Relaxed surfaces of Os5Si5Gd2Na (P4/nmm)

Miller indices refer to the conventional cell with roughly a = 4.2 Å, c = 25.9 Å. A slab's termination, or an adsorbate's site, needn't be the most stable one. Unless it was free, the lattice is the bulk crystal's, which may come from another functional.

A (001) slab (4 Gd, 2 Na, 10 Os and 10 Si atoms, net moment 28.7 μB), relaxed in r2SCAN:
26
Lattice="4.194 0 0 0 4.194 0 0 0 39.1876" pbc="T T F"
Na 0 2.097 7.749
Si 2.097 0 8.915
Os 0 0 9.993
Os 2.097 2.097 9.993
Si 0 2.097 11.128
Gd 2.097 0 12.331
Si 0 2.097 13.643
Os 0 0 14.786
Os 2.097 2.097 14.786
Si 2.097 0 15.92
Gd 0 2.097 17.189
Si 2.097 0 18.455
Os 0 0 19.594
Os 2.097 2.097 19.594
Si 0 2.097 20.733
Gd 2.097 0 21.999
Si 0 2.097 23.267
Os 0 0 24.402
Os 2.097 2.097 24.402
Si 2.097 0 25.545
Gd 0 2.097 26.857
Si 2.097 0 28.06
Os 0 0 29.194
Os 2.097 2.097 29.194
Si 0 2.097 30.272
Na 2.097 0 31.438

A (113) slab (16 Gd, 8 Na, 40 Os and 40 Si atoms, net moment 112.4 μB), relaxed in r2SCAN:
104
Lattice="5.9313 0 0 2.9656 27.3021 0 0 0 26.5031" pbc="T T F"
Si 7.414 15.831 7.684
Na 1.483 9.381 7.949
Os 2.972 2.508 8.112
Os 5.925 2.508 8.112
Gd 4.448 17.015 8.245
Si 4.448 25.911 8.205
Gd 4.448 0.028 8.528
Si 4.448 8.39 8.58
Os 3.095 14.422 8.648
Os 5.802 14.422 8.648
Si 7.414 18.134 8.556
Si 1.483 0.942 8.959
Na 4.448 11.577 9.139
Os 2.816 24.493 9.139
Os 6.08 24.493 9.139
Si 4.448 20.539 9.414
Os 2.766 7.113 9.593
Os 6.13 7.113 9.593
Si 1.483 12.901 9.559
Gd 7.414 21.699 9.717
Si 4.448 3.241 9.766
Gd 1.483 4.388 9.982
Si 4.448 22.936 9.968
Os 2.953 18.937 10.158
Os 5.944 18.937 10.158
Si 4.448 5.609 10.488
Si 4.448 14.998 10.494
Os 2.952 1.638 10.754
Os 5.945 1.638 10.754
Gd 7.414 16.005 10.829
Si 7.414 25.06 10.974
Si 4.448 17.372 11.219
Gd 4.448 26.185 11.31
Os 2.958 13.39 11.374
Os 5.938 13.39 11.374
Si 1.483 7.811 11.461
Na 4.448 8.833 11.613
Si 4.448 0.099 11.782
Os 2.993 23.431 11.834
Os 5.904 23.431 11.834
Na 1.483 10.755 11.963
Si 7.414 19.533 11.969
Os 2.972 6.148 12.302
Os 5.925 6.148 12.302
Si 4.448 11.883 12.447
Si 1.483 2.246 12.537
Gd 4.448 20.709 12.511
Gd 4.448 3.488 12.906
Si 7.414 21.89 12.86
Os 2.954 17.948 12.956
Os 5.943 17.948 12.956
Si 7.414 13.981 13.161
Si 1.483 4.624 13.342
Os 2.954 0.656 13.547
Os 5.943 0.656 13.547
Gd 4.448 15.117 13.597
Si 4.448 24.016 13.643
Si 7.414 16.358 13.966
Gd 7.414 25.198 13.992
Si 4.448 6.721 14.057
Os 2.972 12.456 14.201
Os 5.925 12.456 14.201
Na 1.483 7.849 14.54
Si 4.448 26.373 14.534
Si 4.448 18.505 14.721
Os 2.938 22.476 14.669
Os 5.959 22.476 14.669
Na 4.448 9.772 14.89
Si 1.483 10.794 15.043
Os 2.958 5.214 15.13
Os 5.938 5.214 15.13
Gd 7.414 19.722 15.193
Si 4.448 1.233 15.284
Si 4.448 20.847 15.53
Gd 1.483 2.6 15.674
Os 2.952 16.967 15.75
Os 5.945 16.967 15.75
Si 4.448 3.607 16.009
Si 4.448 12.995 16.015
Os 2.978 26.97 16.345
Os 5.918 26.97 16.345
Gd 7.414 14.217 16.521
Si 7.414 22.97 16.535
Si 4.448 15.363 16.737
Gd 4.448 24.208 16.786
Si 1.483 5.703 16.944
Os 2.766 11.492 16.91
Os 6.13 11.492 16.91
Si 7.414 25.368 17.089
Na 4.448 7.028 17.364
Os 3.115 21.414 17.364
Os 5.782 21.414 17.364
Si 7.414 17.662 17.544
Si 1.483 0.471 17.947
Os 3.095 4.182 17.855
Os 5.802 4.182 17.855
Si 4.448 10.215 17.923
Gd 4.448 18.577 17.975
Gd 4.448 1.59 18.258
Si 7.414 19.996 18.298
Os 2.972 16.097 18.392
Os 5.925 16.097 18.392
Na 1.483 9.223 18.554
Si 1.483 2.773 18.819

A (101) slab (20 Gd, 10 Na, 50 Os and 50 Si atoms, net moment 144.4 μB), relaxed in r2SCAN:
130
Lattice="4.194 0 0 0 26.1504 0 0 0 37.436" pbc="T T F"
Si 0 15.355 7.413
Os 2.097 16.219 7.82
Gd 0 18.403 8.184
Os 2.097 20.606 8.756
Si 0 21.699 8.809
Na 2.097 13.489 9.068
Si 0 24.252 9.239
Os 2.097 25.295 9.582
Os 0 15.624 9.79
Gd 0 1.454 9.873
Si 2.097 16.704 10.113
Os 2.097 3.631 10.346
Si 0 4.724 10.346
Si 2.097 19.111 10.564
Os 0 20.241 10.748
Si 0 7.227 10.77
Os 2.097 8.278 11.075
Na 0 10.577 11.111
Gd 2.097 22.581 11.054
Si 0 14.015 11.567
Os 0 24.904 11.568
Os 2.097 15.067 11.824
Si 2.097 26.012 11.802
Si 2.097 2.279 12.239
Gd 0 17.4 12.333
Os 0 3.401 12.368
Gd 2.097 5.804 12.7
Os 2.097 19.85 12.79
Os 0 8.075 13.037
Si 0 20.961 13.004
Si 2.097 9.172 13.198
Si 0 23.401 13.418
Na 2.097 12.402 13.476
Os 2.097 24.513 13.619
Os 0 14.669 13.885
Gd 0 0.743 14.046
Si 2.097 15.78 14.101
Os 2.097 3.119 14.443
Si 0 4.243 14.611
Si 2.097 18.275 14.587
Os 0 19.405 14.809
Si 0 6.711 14.985
Os 2.097 7.827 15.157
Gd 2.097 21.79 15.248
Na 0 10.073 15.44
Os 0 24.181 15.664
Si 0 13.255 15.799
Si 2.097 25.305 15.869
Os 2.097 14.314 15.988
Si 2.097 1.643 16.306
Gd 0 16.589 16.397
Os 0 2.772 16.489
Os 2.097 19.037 16.848
Gd 2.097 5.214 16.895
Si 0 20.167 17.056
Os 0 7.482 17.25
Si 2.097 8.542 17.415
Si 0 22.665 17.5
Na 2.097 11.696 17.742
Os 2.097 23.792 17.699
Gd 0 0.048 18.119
Os 0 13.943 18.08
Si 2.097 15.052 18.267
Os 2.097 2.439 18.542
Si 0 3.572 18.739
Si 2.097 17.533 18.697
Os 0 18.667 18.894
Si 0 6.053 19.169
Gd 2.097 21.058 19.317
Os 2.097 7.163 19.356
Na 0 9.409 19.694
Os 0 23.463 19.737
Si 2.097 24.591 19.936
Si 0 12.564 20.021
Os 2.097 13.624 20.186
Si 2.097 0.939 20.38
Gd 0 15.891 20.541
Os 0 2.068 20.588
Os 2.097 18.334 20.947
Gd 2.097 4.517 21.039
Si 0 19.463 21.13
Os 0 6.792 21.448
Si 2.097 7.85 21.637
Si 0 21.95 21.567
Os 2.097 23.075 21.772
Na 2.097 11.033 21.996
Gd 0 25.465 22.188
Os 0 13.279 22.279
Si 2.097 14.394 22.451
Os 2.097 1.7 22.627
Si 0 2.831 22.849
Si 2.097 16.863 22.825
Os 0 17.986 22.993
Si 0 5.326 23.335
Gd 2.097 20.362 23.39
Os 2.097 6.437 23.551
Os 0 22.743 23.817
Na 0 8.703 23.96
Si 2.097 23.855 24.018
Si 0 11.934 24.238
Si 2.097 0.145 24.432
Os 2.097 13.031 24.399
Os 0 1.256 24.646
Gd 0 15.302 24.736
Gd 2.097 3.706 25.103
Os 2.097 17.705 25.068
Si 0 18.827 25.197
Os 0 6.038 25.612
Si 0 21.243 25.634
Si 2.097 7.091 25.869
Os 2.097 22.352 25.868
Na 2.097 10.529 26.325
Os 0 12.827 26.361
Gd 0 24.675 26.382
Os 2.097 0.864 26.688
Si 2.097 13.879 26.666
Si 0 1.994 26.872
Si 2.097 16.382 27.09
Os 0 17.475 27.09
Si 0 4.402 27.323
Os 2.097 5.481 27.646
Gd 2.097 19.652 27.562
Os 0 21.961 27.854
Si 2.097 23.004 28.197
Na 0 7.617 28.368
Si 2.097 25.557 28.627
Os 0 0.499 28.68
Gd 2.097 2.702 29.252
Os 0 4.887 29.616
Si 2.097 5.75 30.023

A (100) slab (12 Gd, 6 Na, 30 Os and 30 Si atoms, net moment 87 μB), relaxed in r2SCAN:
78
Lattice="4.194 0 0 0 25.8119 0 0 0 25.8651" pbc="T T F"
Na 0 11.73 7.317
Si 0 5.735 7.605
Si 0 8.295 7.619
Si 0 15.35 7.621
Si 0 24.745 7.644
Gd 0 2.394 7.698
Si 0 22.114 7.679
Os 2.097 0.027 7.794
Os 2.097 4.649 7.779
Os 2.097 9.376 7.751
Os 2.097 16.369 7.77
Gd 0 18.601 7.762
Os 2.097 21.026 7.817
Na 2.097 13.942 9.64
Gd 2.097 7.21 9.739
Os 0 9.525 9.706
Si 2.097 10.638 9.683
Gd 2.097 23.416 9.713
Os 0 0.003 9.809
Si 2.097 1.144 9.844
Os 0 4.753 9.805
Os 0 16.267 9.825
Os 0 21.025 9.832
Si 2.097 3.612 9.86
Si 2.097 17.395 9.883
Si 2.097 19.873 9.857
Si 0 8.474 11.837
Os 2.097 9.606 11.828
Na 0 11.907 11.809
Gd 0 2.395 11.901
Os 2.097 4.812 11.889
Si 0 5.958 11.876
Si 0 15.121 11.919
Os 2.097 16.195 11.929
Gd 0 18.539 11.941
Os 2.097 21.03 11.908
Si 0 22.174 11.902
Si 0 24.657 11.886
Os 2.097 25.793 11.897
Gd 2.097 7.273 13.924
Os 0 9.616 13.936
Si 2.097 10.691 13.946
Os 0 0.018 13.968
Si 2.097 1.155 13.979
Si 2.097 3.638 13.963
Os 0 4.781 13.957
Os 0 16.206 14.037
Si 2.097 17.338 14.028
Si 2.097 19.854 13.989
Os 0 20.999 13.976
Gd 2.097 23.417 13.964
Na 2.097 13.905 14.056
Os 2.097 4.787 16.033
Si 0 5.939 16.008
Si 0 8.417 15.983
Os 2.097 9.545 16.04
Si 0 22.2 16.005
Si 0 24.668 16.021
Gd 0 18.602 16.126
Os 2.097 21.058 16.06
Os 2.097 25.808 16.056
Gd 0 2.396 16.152
Na 0 11.87 16.225
Si 0 15.174 16.182
Os 2.097 16.287 16.159
Os 0 4.785 18.048
Gd 2.097 7.211 18.103
Os 0 9.443 18.095
Os 0 16.436 18.114
Os 0 21.163 18.086
Os 0 25.784 18.071
Si 2.097 1.066 18.221
Si 2.097 3.698 18.186
Si 2.097 10.461 18.244
Si 2.097 17.517 18.246
Gd 2.097 23.418 18.167
Si 2.097 20.076 18.26
Na 2.097 14.082 18.549

A (102) slab (12 Gd, 6 Na, 30 Os and 30 Si atoms, net moment 87.2 μB), relaxed in r2SCAN with the first 50 atoms held:
78
Lattice="4.194 0 0 0 27.1406 0 0 0 31.956" pbc="T T F"
Os 2.097 13.479 12.016
Gd 2.097 20.968 12.244
Os 2.097 1.33 12.477
Gd 0 15.7 12.737
Si 0 2.418 12.831
Os 0 23.252 12.986
Na 2.097 10.635 13.296
Si 2.097 24.335 13.338
Os 2.097 18.033 13.495
Si 0 4.808 13.608
Si 0 19.111 13.846
Os 2.097 5.884 13.957
Os 0 12.831 14.01
Si 2.097 26.745 14.121
Si 2.097 13.907 14.36
Os 0 0.682 14.472
Si 0 21.521 14.629
Na 0 8.081 14.671
Os 2.097 22.604 14.981
Si 2.097 16.297 15.136
Gd 2.097 3.016 15.23
Os 0 17.385 15.49
Si 0 11.146 15.667
Gd 0 24.888 15.723
Os 0 5.236 15.952
Os 2.097 12.183 16.004
Gd 2.097 19.672 16.233
Si 2.097 6.273 16.289
Os 2.097 0.034 16.466
Gd 0 14.404 16.726
Si 0 1.122 16.82
Os 0 21.956 16.975
Na 2.097 9.339 17.285
Si 2.097 23.039 17.327
Os 2.097 16.737 17.484
Si 0 3.512 17.596
Si 0 17.815 17.834
Os 2.097 4.588 17.946
Os 0 11.535 17.999
Si 2.097 25.448 18.11
Si 2.097 12.611 18.348
Os 0 26.527 18.461
Si 0 20.225 18.618
Na 0 6.784 18.66
Os 2.097 21.308 18.97
Si 2.097 15.001 19.125
Gd 2.097 1.719 19.219
Os 0 16.089 19.479
Gd 0 23.592 19.712
Os 0 3.94 19.94
Si 0 14.195 7.639
Os 2.097 15.03 8.126
Gd 0 17.17 8.777
Na 2.097 12.17 9.126
Os 2.097 19.351 9.614
Si 0 20.428 9.834
Os 0 14.236 10.026
Si 2.097 15.276 10.456
Si 0 22.885 10.608
Os 2.097 23.894 11.06
Si 2.097 17.613 11.187
Os 0 18.708 11.527
Si 0 12.49 11.647
Gd 0 26.202 11.788
Gd 2.097 18.358 20.168
Si 2.097 4.929 20.309
Os 2.097 25.851 20.429
Si 0 26.947 20.769
Os 0 20.666 20.896
Si 2.097 21.674 21.348
Si 0 2.143 21.5
Os 2.097 3.183 21.93
Si 2.097 24.132 22.122
Os 0 25.209 22.342
Na 0 5.249 22.83
Gd 2.097 0.249 23.179
Os 0 2.389 23.83
Si 2.097 3.225 24.317

A (112) slab (16 Gd, 8 Na, 40 Os and 40 Si atoms, net moment 111.5 μB), relaxed in r2SCAN with the first 36 atoms held:
104
Lattice="5.9313 0 0 0 26.4846 0 0 0 26.7687" pbc="T T F"
Si 4.448 6.588 11.481
Si 1.483 20.581 11.653
Os 0 14.477 11.772
Os 2.966 14.477 11.772
Gd 4.448 21.819 11.938
Si 1.483 8.753 11.978
Os 0 2.692 12.107
Os 2.966 2.692 12.107
Si 1.483 23.05 12.221
Na 4.448 9.941 12.251
Na 1.483 11.894 12.7
Si 4.448 25.27 12.731
Os 0 19.144 12.844
Os 2.966 19.144 12.844
Gd 1.483 0.016 13.013
Si 4.448 13.083 12.973
Os 0 7.358 13.179
Os 2.966 7.358 13.179
Si 4.448 1.255 13.298
Si 1.483 15.248 13.471
Gd 4.448 16.421 13.74
Si 1.483 3.474 13.808
Os 0 23.828 13.921
Os 2.966 23.828 13.921
Si 1.483 17.697 14.033
Gd 4.448 4.751 14.101
Si 1.483 5.923 14.371
Si 4.448 19.917 14.543
Os 0 13.813 14.662
Os 2.966 13.813 14.662
Gd 1.483 21.155 14.828
Si 4.448 8.088 14.868
Os 0 2.027 14.997
Os 2.966 2.027 14.997
Na 1.483 9.277 15.141
Si 4.448 22.386 15.111
Si 1.483 16.448 7.803
Si 1.483 4.659 8.15
Gd 4.448 17.693 8.241
Os 0.051 25.086 8.294
Os 2.915 25.086 8.294
Si 1.483 18.821 8.409
Gd 4.448 5.944 8.58
Si 1.483 7.044 8.736
Os 3.092 15.17 8.936
Os 5.805 15.17 8.936
Si 4.448 21.269 8.933
Na 1.483 10.466 8.991
Gd 1.483 22.612 9.073
Si 4.448 9.441 9.199
Os 3.097 3.369 9.279
Os 5.8 3.369 9.279
Si 4.448 23.671 9.313
Na 4.448 12.502 9.686
Os 0.023 19.805 9.913
Os 2.942 19.805 9.913
Si 1.483 25.984 9.904
Gd 4.448 0.566 9.974
Si 1.483 13.766 10.027
Os 0.006 8.006 10.239
Os 2.959 8.006 10.239
Si 1.483 1.94 10.372
Si 4.448 15.965 10.694
Gd 1.483 17.001 10.939
Si 4.448 4.173 11.016
Os 2.972 24.486 11.036
Os 5.925 24.486 11.036
Si 4.448 18.394 11.156
Gd 1.483 5.291 11.313
Na 4.448 11.206 15.589
Si 1.483 24.586 15.602
Si 1.483 12.239 15.68
Os 0.006 18.485 15.726
Os 2.959 18.485 15.726
Gd 4.448 25.931 15.824
Si 1.483 0.526 16.068
Os 0.001 6.715 16.09
Os 2.964 6.715 16.09
Si 4.448 14.547 16.401
Si 4.448 2.781 16.739
Gd 1.483 15.83 16.778
Si 4.448 16.973 16.848
Os 2.987 23.181 16.851
Os 5.91 23.181 16.851
Gd 1.483 4.116 17.001
Si 4.448 5.188 17.254
Os 0.197 13.15 17.45
Os 2.769 13.15 17.45
Si 1.483 19.316 17.447
Si 1.483 7.741 17.704
Gd 4.448 20.388 17.675
Os 0.157 1.34 17.824
Os 2.808 1.34 17.824
Si 1.483 21.707 17.815
Na 4.448 8.653 18.312
Os 3.037 17.917 18.449
Os 5.86 17.917 18.449
Si 4.448 24.172 18.361
Si 4.448 11.946 18.55
Gd 1.483 25.236 18.539
Os 0.198 6.064 18.716
Os 2.768 6.064 18.716
Si 4.448 0.067 18.937
Na 1.483 10.815 18.984

A (203) slab (20 Gd, 10 Na, 50 Os and 50 Si atoms, net moment 145.7 μB), relaxed in r2SCAN with the first 64 atoms held:
130
Lattice="4.194 0 0 0 53.1349 0 0 0 28.5895" pbc="T T F"
Gd 2.097 5.067 11.939
Os 2.097 14.266 12.023
Os 0 40.834 12.023
Si 0 49.546 11.988
Si 0 32.803 12.224
Os 0 24.085 12.257
Si 2.097 41.933 12.291
Os 2.097 50.652 12.257
Os 0 7.335 12.492
Si 2.097 25.191 12.527
Os 2.097 33.903 12.492
Gd 0 16.535 12.576
Si 2.097 8.394 12.75
Gd 0 52.985 12.826
Si 2.097 44.375 12.886
Na 0 36.146 13.039
Si 2.097 27.653 13.127
Os 2.097 18.919 13.157
Os 0 45.486 13.157
Os 2.097 2.187 13.395
Si 0 20.02 13.425
Os 0 28.754 13.395
Na 2.097 11.526 13.513
Si 0 3.298 13.666
Gd 2.097 47.822 13.726
Si 0 39.278 13.802
Si 0 22.482 14.025
Gd 2.097 31.138 13.976
Os 0 13.77 14.06
Os 2.097 40.337 14.06
Si 0 5.739 14.261
Si 2.097 14.869 14.328
Os 2.097 23.588 14.295
Os 0 50.156 14.295
Os 2.097 6.839 14.529
Os 0 33.406 14.529
Gd 0 42.606 14.613
Si 2.097 51.262 14.564
Si 2.097 34.465 14.787
Si 2.097 17.311 14.923
Gd 0 25.921 14.863
Na 0 9.082 15.076
Si 2.097 0.589 15.164
Os 0 18.422 15.194
Os 2.097 44.99 15.194
Os 0 1.69 15.433
Os 2.097 28.257 15.433
Si 0 46.091 15.462
Na 2.097 37.597 15.551
Si 0 29.369 15.704
Si 0 12.214 15.84
Gd 2.097 20.758 15.763
Gd 2.097 4.074 16.014
Os 2.097 13.273 16.098
Os 0 39.841 16.098
Si 0 48.553 16.063
Os 0 23.092 16.332
Si 0 31.81 16.299
Os 2.097 49.659 16.332
Si 2.097 40.94 16.366
Os 0 6.342 16.567
Si 2.097 24.198 16.602
Os 2.097 32.91 16.567
Gd 0 15.542 16.65
Si 0 14.681 7.605
Os 2.097 15.553 8.033
Os 0 42.077 8.091
Si 2.097 43.157 8.237
Gd 0 17.715 8.506
Si 2.097 45.616 8.793
Na 2.097 12.817 9.207
Os 2.097 19.941 9.184
Os 0 46.634 9.196
Si 0 21.029 9.304
Si 0 40.424 9.679
Gd 2.097 48.826 9.654
Si 0 23.552 9.904
Os 0 14.885 9.988
Os 2.097 41.492 9.979
Si 2.097 15.948 10.342
Os 2.097 24.584 10.286
Os 0 51.139 10.297
Si 2.097 52.227 10.432
Gd 0 43.664 10.512
Gd 0 26.942 10.831
Si 2.097 18.328 10.887
Si 2.097 1.606 11.062
Na 0 9.98 11.131
Os 0 19.45 11.139
Na 2.097 38.691 11.249
Os 2.097 46.048 11.159
Os 0 2.638 11.43
Os 2.097 29.217 11.416
Si 0 47.142 11.464
Gd 2.097 21.773 11.618
Si 0 30.311 11.556
Si 0 13.21 11.705
Si 2.097 7.399 16.884
Si 2.097 43.433 17.034
Gd 0 51.971 16.972
Si 2.097 26.601 17.126
Os 2.097 17.971 17.16
Os 0 44.526 17.173
Na 0 35.053 17.34
Os 0 27.696 17.431
Os 2.097 1.159 17.451
Na 2.097 10.629 17.459
Si 0 19.003 17.528
Si 0 2.281 17.703
Gd 2.097 46.801 17.758
Gd 2.097 30.08 18.077
Si 0 4.661 18.248
Si 0 21.516 18.157
Os 2.097 22.604 18.293
Os 0 49.16 18.303
Os 2.097 5.723 18.601
Os 0 32.252 18.61
Si 2.097 50.192 18.686
Gd 0 24.917 18.935
Si 2.097 33.32 18.911
Si 2.097 52.715 19.286
Os 0 0.668 19.405
Na 0 7.792 19.382
Os 2.097 27.11 19.393
Si 0 28.128 19.797
Gd 2.097 2.893 20.084
Si 0 30.587 20.353
Os 2.097 31.667 20.498
Os 0 5.056 20.556
Si 2.097 5.928 20.985

A (111) slab (16 Gd, 8 Na, 40 Os and 40 Si atoms, net moment 109.5 μB), relaxed in r2SCAN:
104
Lattice="5.9313 0 0 2.9656 25.9817 0 0 0 26.9051" pbc="T T F"
Si 1.483 0.863 7.853
Gd 4.448 2.197 8.113
Os 3.179 16.189 8.12
Os 5.718 16.189 8.12
Si 1.483 3.301 8.196
Si 4.448 5.853 8.484
Na 4.448 11.509 8.591
Gd 1.483 7.017 8.734
Si 4.448 8.223 8.711
Na 7.414 13.698 8.742
Os 2.969 20.878 8.672
Os 5.928 20.878 8.672
Si 1.483 10.589 8.942
Os 6.079 25.685 9.098
Os 8.749 25.685 9.098
Si 4.448 14.599 9.294
Si 7.414 17.144 9.508
Os 2.962 4.453 9.565
Os 5.935 4.453 9.565
Gd 4.448 18.398 9.566
Si 7.414 19.548 9.868
Os 2.96 9.265 10.142
Os 5.937 9.265 10.142
Si 4.448 21.903 10.14
Gd 7.414 22.972 10.113
Si 4.448 24.364 10.33
Si 4.448 0.689 10.762
Os 2.969 15.755 10.804
Os 5.928 15.755 10.804
Gd 1.483 1.798 10.874
Si 4.448 3.173 10.965
Si 1.483 5.442 11.206
Gd 4.448 6.699 11.536
Si 1.483 7.965 11.527
Os 2.968 20.543 11.465
Os 5.929 20.543 11.465
Si 4.448 10.177 11.783
Na 1.483 11.379 11.939
Na 4.448 13.272 12.037
Os 2.966 25.284 11.978
Os 5.931 25.284 11.978
Si 7.414 14.516 12.161
Si 4.448 16.697 12.421
Os 2.955 4.134 12.529
Os 5.942 4.134 12.529
Gd 7.414 17.881 12.573
Si 4.448 19.199 12.769
Os 2.969 8.887 13.125
Os 5.927 8.887 13.125
Si 7.414 21.5 13.065
Gd 4.448 22.755 13.159
Si 7.414 23.999 13.336
Si 1.483 0.29 13.569
Gd 4.448 1.534 13.746
Si 1.483 2.789 13.841
Os 2.969 15.402 13.78
Os 5.927 15.402 13.78
Si 4.448 5.091 14.136
Gd 1.483 6.408 14.332
Os 2.955 20.155 14.376
Os 5.942 20.155 14.376
Si 4.448 7.592 14.484
Si 1.483 9.773 14.744
Na 4.448 11.017 14.868
Os 2.966 24.986 14.927
Os 5.931 24.986 14.927
Na 1.483 12.91 14.966
Si 4.448 14.112 15.122
Os 2.968 3.746 15.44
Os 5.929 3.746 15.44
Si 7.414 16.324 15.378
Gd 4.448 17.59 15.369
Si 7.414 18.847 15.699
Si 4.448 21.116 15.94
Gd 7.414 22.491 16.031
Os 2.969 8.534 16.101
Os 5.928 8.534 16.101
Si 4.448 23.6 16.143
Si 7.414 25.907 16.575
Gd 1.483 1.317 16.792
Si 4.448 2.386 16.765
Os 2.96 15.024 16.763
Os 5.937 15.024 16.763
Si 1.483 4.741 17.037
Gd 4.448 5.891 17.339
Os 2.962 19.836 17.34
Os 5.935 19.836 17.34
Si 1.483 7.145 17.397
Si 4.448 9.69 17.611
Os 3.114 24.586 17.807
Os 5.783 24.586 17.807
Si 7.414 13.7 17.963
Os 2.969 3.412 18.233
Os 5.928 3.412 18.233
Na 1.483 10.591 18.163
Si 4.448 16.067 18.194
Gd 7.414 17.273 18.171
Na 4.448 12.781 18.314
Si 4.448 18.436 18.421
Si 7.414 20.988 18.709
Os 3.179 8.1 18.785
Os 5.718 8.1 18.785
Gd 4.448 22.092 18.792
Si 7.414 23.426 19.052
